Relaxed structures: Pnma TiSi(110) on F-43m LuNiSb(110)

3 cells of TiSi(110) on 4 of LuNiSb(110), with [1-11] along [1-10]; the film is strained by +1.5% and −3.8% in the plane and +0.6% along its normal. The learned potential PET-MAD placed the film on the substrate, for up to three pairs of terminations. DFT then relaxed up to 6 Å on each side of the interface, with the rest of the substrate held and the rest of the film rigid, and the same atoms of each slab alone.

The interface (44 Lu, 44 Ni, 44 Sb, 48 Si and 48 Ti atoms), relaxed in r2SCAN+rVV10:
228
Lattice="8.7661 0 0 0 12.3972 0 0 0 50.4" pbc="T T F"
Sb -0.001 3.116 7.414
Sb 4.383 3.116 7.414
Sb -0.001 9.315 7.414
Sb 4.383 9.315 7.414
Lu 0 0.015 7.501
Lu 4.383 0.015 7.501
Lu 0 6.213 7.501
Lu 4.383 6.213 7.501
Ni 2.192 4.602 7.65
Ni 6.575 4.602 7.65
Ni 2.192 10.8 7.65
Ni 6.575 10.8 7.65
Sb 2.191 0.011 9.691
Sb 6.574 0.011 9.691
Ni 0 1.529 9.705
Ni 4.383 1.529 9.705
Lu 2.191 3.095 9.68
Lu 6.574 3.095 9.68
Sb 2.191 6.21 9.691
Sb 6.574 6.21 9.691
Ni 0 7.728 9.705
Ni 4.383 7.728 9.705
Lu 2.191 9.293 9.68
Lu 6.574 9.293 9.68
Sb 0 3.094 11.889
Sb 4.383 3.094 11.889
Ni 2.191 4.648 11.884
Ni 6.574 4.648 11.884
Lu 0 6.194 11.891
Lu 4.383 6.194 11.891
Sb 0 9.293 11.889
Sb 4.383 9.293 11.889
Ni 2.191 10.847 11.884
Ni 6.574 10.847 11.884
Lu 0 12.393 11.891
Lu 4.383 12.393 11.891
Sb 2.192 0 14.074
Sb 6.575 0 14.074
Ni 0 1.55 14.074
Ni 4.383 1.55 14.074
Lu 2.192 3.099 14.074
Lu 6.575 3.099 14.074
Sb 2.192 6.199 14.074
Sb 6.575 6.199 14.074
Ni 0 7.748 14.074
Ni 4.383 7.748 14.074
Lu 2.192 9.298 14.074
Lu 6.575 9.298 14.074
Lu 0 0 16.266
Lu 4.383 0 16.266
Sb 0 3.099 16.266
Sb 4.383 3.099 16.266
Ni 2.192 4.649 16.266
Ni 6.575 4.649 16.266
Lu 0 6.199 16.266
Lu 4.383 6.199 16.266
Sb 0 9.298 16.266
Sb 4.383 9.298 16.266
Ni 2.192 10.848 16.266
Ni 6.575 10.848 16.266
Sb 2.192 0 18.457
Sb 6.575 0 18.457
Ni 0 1.55 18.457
Ni 4.383 1.55 18.457
Lu 2.192 3.099 18.457
Lu 6.575 3.099 18.457
Sb 2.192 6.199 18.457
Sb 6.575 6.199 18.457
Ni 0 7.748 18.457
Ni 4.383 7.748 18.457
Lu 2.192 9.298 18.457
Lu 6.575 9.298 18.457
Lu 0 0 20.649
Lu 4.383 0 20.649
Sb 0 3.099 20.649
Sb 4.383 3.099 20.649
Ni 2.192 4.649 20.649
Ni 6.575 4.649 20.649
Lu 0 6.199 20.649
Lu 4.383 6.199 20.649
Sb 0 9.298 20.649
Sb 4.383 9.298 20.649
Ni 2.192 10.848 20.649
Ni 6.575 10.848 20.649
Sb 2.192 0 22.841
Sb 6.575 0 22.841
Ni 0 1.55 22.841
Ni 4.383 1.55 22.841
Lu 2.192 3.099 22.841
Lu 6.575 3.099 22.841
Sb 2.192 6.199 22.841
Sb 6.575 6.199 22.841
Ni 0 7.748 22.841
Ni 4.383 7.748 22.841
Lu 2.192 9.298 22.841
Lu 6.575 9.298 22.841
Sb 0.001 3.111 24.986
Sb 4.37 3.095 25.02
Ni 2.183 4.66 25.031
Ni 6.565 4.672 25.017
Lu 8.747 6.204 25.034
Sb 0.012 9.295 25.037
Sb 4.4 9.297 25.011
Ni 2.205 10.844 25.029
Ni 6.583 10.838 25.035
Lu 0.008 12.386 25.041
Lu 4.391 12.382 25.008
Lu 4.385 6.204 25.061
Ni 4.404 1.511 27.146
Ni 8.75 1.574 27.122
Lu 6.596 3.119 27.141
Sb 6.522 0.005 27.241
Lu 2.129 3.087 27.204
Sb 2.127 6.197 27.233
Ni 0.015 7.755 27.216
Ni 4.39 7.777 27.226
Lu 2.282 9.325 27.201
Lu 6.562 9.322 27.227
Sb 2.288 0.007 27.252
Sb 6.587 6.224 27.287
Sb 4.424 3.074 29.131
Sb 0.108 9.397 29.175
Lu 0.024 0.173 29.266
Sb 8.623 3.107 29.423
Lu 4.218 6.173 29.37
Ni 6.45 4.747 29.461
Sb 4.417 9.488 29.457
Ni 2.135 4.505 29.55
Lu 0.025 6.203 29.598
Ni 6.698 10.915 29.552
Ni 2.214 10.961 29.572
Lu 4.521 0.113 29.885
Si 2.093 0.159 31.304
Ti 2.854 2.716 31.307
Si 5.248 4.329 31.485
Ti 6.218 6.61 31.467
Si 8.091 8.316 31.539
Ti 0.101 10.781 31.459
Si 6.932 12.396 31.492
Si 1.016 4.339 31.661
Si 4.082 8.043 31.689
Ti 6.022 9.777 32.116
Ti 0.13 1.645 32.178
Ti 3.085 5.705 32.261
Ti 3.074 10.371 32.597
Ti 5.957 2.082 32.721
Si 2.005 7.943 32.835
Si 7.804 3.849 32.906
Ti 0.095 6.287 32.91
Si 5.008 11.996 32.902
Si 3.992 3.485 33.38
Si 1.126 11.765 33.423
Si 6.894 7.636 33.539
Ti 3.119 1.075 33.709
Ti 0.16 9.356 33.812
Ti 5.983 5.229 33.897
Ti 1.597 3.698 34.19
Ti 7.465 11.958 34.161
Ti 4.516 7.81 34.275
Si 0.747 1.313 34.66
Si 3.633 5.418 34.701
Si 6.562 9.604 34.68
Si 5.512 0.951 34.926
Si 2.581 9.248 34.896
Si 8.42 5.064 34.997
Ti 7.473 2.599 35.329
Ti 1.637 6.753 35.337
Ti 4.542 10.874 35.321
Ti 4.525 3.12 35.85
Ti 7.468 7.269 35.916
Ti 1.614 11.4 35.874
Si 3.574 0.62 36.233
Si 6.492 4.728 36.292
Si 0.668 8.89 36.26
Si 8.356 0.336 36.524
Si 2.502 4.459 36.544
Si 5.433 8.606 36.55
Ti 1.646 2.058 36.96
Ti 4.568 6.19 36.96
Ti 7.49 10.323 36.96
Ti 6.005 0.561 37.445
Ti 0.161 4.693 37.445
Ti 3.083 8.826 37.445
Si 8.077 2.29 37.859
Si 2.233 6.422 37.859
Si 5.155 10.555 37.859
Si 4.089 2.005 38.123
Si 7.011 6.137 38.123
Si 1.167 10.27 38.123
Ti 6.056 3.613 38.51
Ti 0.212 7.746 38.51
Ti 3.134 11.878 38.51
Ti 3.106 4.128 39.051
Ti 6.029 8.261 39.051
Ti 0.184 12.393 39.051
Si 2.168 1.644 39.438
Si 5.091 5.777 39.438
Si 8.013 9.909 39.438
Si 6.944 1.297 39.681
Si 1.1 5.43 39.681
Si 4.022 9.562 39.681
Ti 0.251 3.049 40.143
Ti 3.173 7.181 40.143
Ti 6.095 11.313 40.143
Ti 4.604 1.521 40.58
Ti 7.526 5.653 40.58
Ti 1.681 9.786 40.58
Si 6.629 3.247 40.955
Si 0.785 7.379 40.955
Si 3.707 11.512 40.955
Si 2.737 2.914 41.525
Si 5.66 7.046 41.525
Si 8.582 11.179 41.525
Ti 1.731 0.469 41.627
Ti 4.653 4.601 41.627
Ti 7.575 8.734 41.627
Ti 7.529 1.017 42.105
Ti 1.685 5.15 42.105
Ti 4.607 9.282 42.105
Si 0.757 2.604 42.752
Si 3.679 6.736 42.752
Si 6.601 10.868 42.752
Ti 4.683 0.028 43.014
Si 5.566 2.497 42.957
Ti 7.605 4.16 43.014
Si 8.488 6.629 42.957
Ti 1.761 8.293 43.014
Si 2.644 10.762 42.957

The strained slab of Pnma TiSi(110) alone (48 Si and 48 Ti atoms), relaxed in r2SCAN+rVV10:
96
Lattice="8.7661 0 0 0 12.3972 0 0 0 25.6" pbc="T T F"
Si 2.165 0.072 7.026
Ti 3.027 2.564 6.956
Si 5.087 4.205 7.026
Ti 5.949 6.696 6.956
Si 8.009 8.337 7.026
Ti 0.105 10.829 6.957
Si 6.975 0.004 7.233
Si 1.131 4.136 7.233
Si 4.053 8.268 7.233
Ti 0.201 1.565 7.86
Ti 3.123 5.697 7.86
Ti 6.045 9.829 7.86
Ti 5.994 2.125 8.355
Ti 0.15 6.257 8.355
Ti 3.072 10.39 8.355
Si 7.916 3.8 8.457
Si 2.072 7.933 8.456
Si 4.994 12.065 8.457
Si 4.011 3.481 9.024
Si 6.933 7.614 9.024
Si 1.089 11.746 9.024
Ti 3.112 1.078 9.376
Ti 6.034 5.21 9.376
Ti 0.19 9.343 9.376
Ti 1.633 3.663 9.852
Ti 4.555 7.795 9.852
Ti 7.478 11.927 9.852
Si 0.762 1.282 10.308
Si 3.684 5.415 10.308
Si 6.606 9.547 10.308
Si 5.54 0.941 10.544
Si 8.461 5.073 10.544
Si 2.618 9.205 10.544
Ti 7.509 2.592 10.937
Ti 1.665 6.724 10.937
Ti 4.587 10.857 10.937
Ti 4.573 3.111 11.466
Ti 7.495 7.243 11.466
Ti 1.651 11.376 11.466
Si 3.613 0.598 11.854
Si 6.535 4.73 11.854
Si 0.691 8.862 11.854
Si 8.391 0.313 12.154
Si 2.547 4.446 12.154
Si 5.469 8.578 12.154
Ti 1.687 2.044 12.563
Ti 4.609 6.176 12.563
Ti 7.531 10.309 12.563
Ti 6.046 0.547 13.047
Ti 0.202 4.679 13.047
Ti 3.124 8.812 13.047
Si 8.118 2.276 13.462
Si 2.274 6.408 13.462
Si 5.196 10.541 13.462
Si 4.13 1.991 13.726
Si 7.052 6.123 13.726
Si 1.208 10.256 13.726
Ti 6.097 3.599 14.113
Ti 0.253 7.732 14.113
Ti 3.175 11.864 14.113
Ti 3.147 4.114 14.654
Ti 6.069 8.247 14.654
Ti 0.225 12.379 14.654
Si 2.209 1.63 15.041
Si 5.131 5.763 15.041
Si 8.053 9.895 15.041
Si 6.985 1.283 15.284
Si 1.141 5.416 15.284
Si 4.063 9.548 15.284
Ti 0.292 3.035 15.746
Ti 3.214 7.167 15.746
Ti 6.136 11.299 15.746
Ti 4.644 1.507 16.183
Ti 7.566 5.639 16.183
Ti 1.722 9.772 16.183
Si 6.67 3.233 16.558
Si 0.826 7.365 16.558
Si 3.748 11.498 16.558
Si 2.778 2.9 17.128
Si 5.7 7.032 17.128
Si 8.622 11.165 17.128
Ti 1.772 0.455 17.23
Ti 4.694 4.587 17.23
Ti 7.616 8.72 17.23
Ti 7.57 1.003 17.708
Ti 1.726 5.136 17.708
Ti 4.648 9.268 17.708
Si 0.798 2.59 18.355
Si 3.72 6.722 18.355
Si 6.642 10.854 18.355
Ti 4.724 0.014 18.617
Si 5.607 2.483 18.559
Ti 7.646 4.146 18.617
Si 8.529 6.615 18.559
Ti 1.802 8.279 18.617
Si 2.685 10.748 18.559

The interface (44 Lu, 44 Ni, 44 Sb, 48 Si and 48 Ti atoms), relaxed in r2SCAN+rVV10:
228
Lattice="8.7661 0 0 0 12.3972 0 0 0 50.4" pbc="T T F"
Sb -0.001 3.116 7.11
Sb 4.383 3.116 7.11
Sb -0.001 9.315 7.11
Sb 4.383 9.315 7.11
Lu 0 0.015 7.197
Lu 4.383 0.015 7.197
Lu 0 6.213 7.197
Lu 4.383 6.213 7.197
Ni 2.192 4.602 7.346
Ni 6.575 4.602 7.346
Ni 2.192 10.8 7.346
Ni 6.575 10.8 7.346
Sb 2.191 0.011 9.386
Sb 6.574 0.011 9.386
Ni 0 1.529 9.4
Ni 4.383 1.529 9.4
Lu 2.191 3.095 9.376
Lu 6.574 3.095 9.376
Sb 2.191 6.21 9.386
Sb 6.574 6.21 9.386
Ni 0 7.728 9.4
Ni 4.383 7.728 9.4
Lu 2.191 9.293 9.376
Lu 6.574 9.293 9.376
Sb 0 3.094 11.584
Sb 4.383 3.094 11.584
Ni 2.191 4.648 11.579
Ni 6.574 4.648 11.579
Lu 0 6.194 11.586
Lu 4.383 6.194 11.586
Sb 0 9.293 11.584
Sb 4.383 9.293 11.584
Ni 2.191 10.847 11.579
Ni 6.574 10.847 11.579
Lu 0 12.393 11.586
Lu 4.383 12.393 11.586
Sb 2.192 0 13.77
Sb 6.575 0 13.77
Ni 0 1.55 13.77
Ni 4.383 1.55 13.77
Lu 2.192 3.099 13.77
Lu 6.575 3.099 13.77
Sb 2.192 6.199 13.77
Sb 6.575 6.199 13.77
Ni 0 7.748 13.77
Ni 4.383 7.748 13.77
Lu 2.192 9.298 13.77
Lu 6.575 9.298 13.77
Lu 0 0 15.961
Lu 4.383 0 15.961
Sb 0 3.099 15.961
Sb 4.383 3.099 15.961
Ni 2.192 4.649 15.961
Ni 6.575 4.649 15.961
Lu 0 6.199 15.961
Lu 4.383 6.199 15.961
Sb 0 9.298 15.961
Sb 4.383 9.298 15.961
Ni 2.192 10.848 15.961
Ni 6.575 10.848 15.961
Sb 2.192 0 18.153
Sb 6.575 0 18.153
Ni 0 1.55 18.153
Ni 4.383 1.55 18.153
Lu 2.192 3.099 18.153
Lu 6.575 3.099 18.153
Sb 2.192 6.199 18.153
Sb 6.575 6.199 18.153
Ni 0 7.748 18.153
Ni 4.383 7.748 18.153
Lu 2.192 9.298 18.153
Lu 6.575 9.298 18.153
Lu 0 0 20.345
Lu 4.383 0 20.345
Sb 0 3.099 20.345
Sb 4.383 3.099 20.345
Ni 2.192 4.649 20.345
Ni 6.575 4.649 20.345
Lu 0 6.199 20.345
Lu 4.383 6.199 20.345
Sb 0 9.298 20.345
Sb 4.383 9.298 20.345
Ni 2.192 10.848 20.345
Ni 6.575 10.848 20.345
Sb 2.192 0 22.536
Sb 6.575 0 22.536
Ni 0 1.55 22.536
Ni 4.383 1.55 22.536
Lu 2.192 3.099 22.536
Lu 6.575 3.099 22.536
Sb 2.192 6.199 22.536
Sb 6.575 6.199 22.536
Ni 0 7.748 22.536
Ni 4.383 7.748 22.536
Lu 2.192 9.298 22.536
Lu 6.575 9.298 22.536
Sb 0.002 3.083 24.738
Sb 4.422 3.075 24.713
Ni 2.205 4.636 24.703
Ni 6.581 4.627 24.734
Lu 0.015 6.181 24.715
Lu 4.376 6.176 24.688
Sb 4.37 9.29 24.724
Sb 8.762 9.303 24.689
Ni 2.187 10.844 24.732
Ni 6.57 10.862 24.724
Lu 4.386 12.387 24.759
Lu 8.76 12.393 24.751
Lu 2.281 3.098 26.839
Sb 6.523 6.235 26.848
Ni 8.745 7.745 26.839
Ni 0.027 1.517 26.933
Ni 4.409 1.531 26.942
Sb 2.245 6.2 26.898
Ni 4.391 7.693 26.859
Lu 2.11 9.267 26.901
Lu 6.6 9.316 26.864
Sb 6.58 0.017 27.014
Lu 6.594 3.128 26.986
Sb 2.168 12.355 26.972
Sb 0.234 3.095 28.944
Lu 8.704 6.136 28.9
Sb 4.361 9.275 28.874
Sb 4.339 3.154 29.066
Ni 2.209 4.802 29.106
Ni 6.515 10.88 29.145
Sb 8.644 9.191 29.187
Lu 4.219 0.044 29.273
Ni 2.172 10.701 29.312
Lu 4.527 6.189 29.35
Lu 0.005 12.347 29.358
Ni 6.721 4.213 29.669
Si 2.084 6.38 30.883
Si 7.531 2.361 30.964
Si 5.583 10.346 31.059
Ti 0.503 4.43 31.414
Ti 3.45 8.663 31.385
Ti 6.405 0.26 31.508
Ti 2.07 11.231 31.747
Ti 4.98 2.942 31.755
Ti 8.03 7.124 31.775
Si 6.854 4.805 31.922
Si 4.017 0.6 32.081
Si 1.123 8.874 32.143
Si 2.976 4.439 32.221
Si 0.083 0.323 32.307
Si 5.925 8.401 32.363
Ti 7.837 10.201 32.833
Ti 2.061 1.976 32.887
Ti 4.909 6.075 32.891
Ti 4.976 10.745 33.432
Ti 7.902 2.501 33.453
Ti 2.042 6.607 33.45
Si 1.14 4.09 33.801
Si 4.01 8.229 33.799
Si 7.006 12.35 33.856
Si 5.869 3.835 33.988
Si 0.032 7.966 34.046
Si 2.953 12.095 34.023
Ti 5.014 1.408 34.434
Ti 7.931 5.53 34.376
Ti 2.076 9.692 34.463
Ti 3.522 4.039 34.91
Ti 6.442 8.171 34.927
Ti 0.616 12.307 34.936
Si 5.577 5.761 35.343
Si 8.482 9.909 35.35
Si 2.662 1.638 35.36
Si 7.435 1.358 35.668
Si 1.579 5.477 35.655
Si 4.507 9.609 35.658
Ti 0.635 2.956 36.049
Ti 3.549 7.089 36.045
Ti 6.467 11.219 36.068
Ti 6.419 3.493 36.536
Ti 0.575 7.625 36.536
Ti 3.497 11.758 36.536
Si 5.475 0.967 36.948
Si 8.397 5.099 36.948
Si 2.553 9.232 36.948
Si 1.497 0.674 37.231
Si 4.419 4.806 37.231
Si 7.341 8.938 37.231
Ti 3.57 2.403 37.644
Ti 6.492 6.535 37.644
Ti 0.648 10.668 37.644
Ti 7.921 0.903 38.109
Ti 2.077 5.035 38.109
Ti 4.999 9.168 38.109
Si 1.226 2.64 38.518
Si 4.148 6.772 38.518
Si 7.07 10.905 38.518
Si 6.022 2.361 38.797
Si 0.178 6.494 38.797
Si 3.1 10.626 38.797
Ti 7.996 3.959 39.244
Ti 2.152 8.092 39.244
Ti 5.074 12.224 39.244
Ti 2.104 0.355 39.723
Ti 5.026 4.487 39.723
Ti 7.948 8.62 39.723
Si 4.098 1.994 40.094
Si 7.02 6.127 40.094
Si 1.176 10.259 40.094
Si 0.093 1.69 40.376
Si 3.015 5.823 40.376
Si 5.937 9.955 40.376
Ti 2.163 3.41 40.774
Ti 5.085 7.543 40.774
Ti 8.008 11.675 40.774
Ti 6.526 1.853 41.231
Ti 0.682 5.986 41.231
Ti 3.604 10.118 41.231
Si 8.566 3.561 41.85
Si 2.722 7.693 41.85
Si 5.644 11.826 41.85
Ti 3.595 0.812 42.234
Si 4.645 3.206 42.182
Ti 6.517 4.945 42.234
Si 7.567 7.339 42.182
Ti 0.673 9.077 42.234
Si 1.723 11.471 42.182
Ti 0.736 1.29 42.743
Ti 3.658 5.422 42.743
Ti 6.58 9.555 42.743
Si 2.589 3.073 43.33
Si 5.511 7.206 43.33
Si 8.433 11.338 43.33

The strained slab of Pnma TiSi(110) alone (48 Si and 48 Ti atoms), relaxed in r2SCAN+rVV10:
96
Lattice="8.7661 0 0 0 12.3972 0 0 0 25.6" pbc="T T F"
Si 7.447 2.734 6.534
Si 1.603 6.866 6.534
Si 4.526 10.998 6.534
Ti 6.407 0.383 7.12
Ti 0.563 4.516 7.12
Ti 3.485 8.648 7.12
Ti 4.988 2.915 7.616
Ti 7.91 7.048 7.616
Ti 2.066 11.18 7.616
Si 3.979 0.576 7.683
Si 6.901 4.709 7.683
Si 1.057 8.841 7.683
Si 0.1 0.265 8.034
Si 3.022 4.398 8.034
Si 5.944 8.53 8.034
Ti 2.086 1.909 8.636
Ti 5.008 6.042 8.636
Ti 7.93 10.174 8.636
Ti 7.931 2.451 9.081
Ti 2.087 6.583 9.082
Ti 5.009 10.716 9.082
Si 1.149 4.049 9.492
Si 4.071 8.182 9.492
Si 6.993 12.314 9.492
Si 5.928 3.792 9.77
Si 0.084 7.924 9.77
Si 3.006 12.057 9.77
Ti 5.047 1.365 10.135
Ti 7.969 5.497 10.135
Ti 2.125 9.63 10.135
Ti 3.564 3.981 10.639
Ti 6.486 8.114 10.639
Ti 0.642 12.246 10.639
Si 2.702 1.587 11.087
Si 5.624 5.719 11.087
Si 8.546 9.852 11.087
Si 7.474 1.31 11.346
Si 1.629 5.442 11.346
Si 4.552 9.574 11.346
Ti 0.678 2.91 11.752
Ti 3.6 7.042 11.752
Ti 6.522 11.175 11.752
Ti 6.471 3.442 12.251
Ti 0.626 7.574 12.251
Ti 3.549 11.707 12.251
Si 5.526 0.916 12.662
Si 8.448 5.048 12.662
Si 2.604 9.181 12.662
Si 1.549 0.623 12.945
Si 4.471 4.755 12.945
Si 7.393 8.888 12.945
Ti 3.622 2.352 13.358
Ti 6.544 6.484 13.358
Ti 0.7 10.617 13.358
Ti 7.973 0.852 13.823
Ti 2.129 4.985 13.823
Ti 5.051 9.117 13.823
Si 1.277 2.589 14.232
Si 4.199 6.721 14.232
Si 7.122 10.854 14.232
Si 6.073 2.311 14.511
Si 0.229 6.443 14.511
Si 3.151 10.575 14.511
Ti 8.048 3.909 14.959
Ti 2.204 8.041 14.959
Ti 5.126 12.173 14.959
Ti 2.155 0.304 15.437
Ti 5.078 4.437 15.437
Ti 8 8.569 15.437
Si 4.149 1.944 15.808
Si 7.071 6.076 15.808
Si 1.227 10.209 15.808
Si 0.144 1.639 16.09
Si 3.066 5.772 16.09
Si 5.988 9.904 16.09
Ti 2.215 3.36 16.488
Ti 5.137 7.492 16.488
Ti 8.059 11.624 16.488
Ti 6.578 1.802 16.945
Ti 0.734 5.935 16.945
Ti 3.656 10.067 16.945
Si 8.618 3.51 17.564
Si 2.774 7.642 17.564
Si 5.696 11.775 17.564
Ti 3.647 0.761 17.948
Si 4.697 3.156 17.896
Ti 6.569 4.894 17.948
Si 7.619 7.288 17.896
Ti 0.725 9.026 17.948
Si 1.774 11.42 17.896
Ti 0.788 1.239 18.458
Ti 3.71 5.372 18.458
Ti 6.632 9.504 18.458
Si 2.64 3.022 19.044
Si 5.562 7.155 19.044
Si 8.484 11.287 19.044
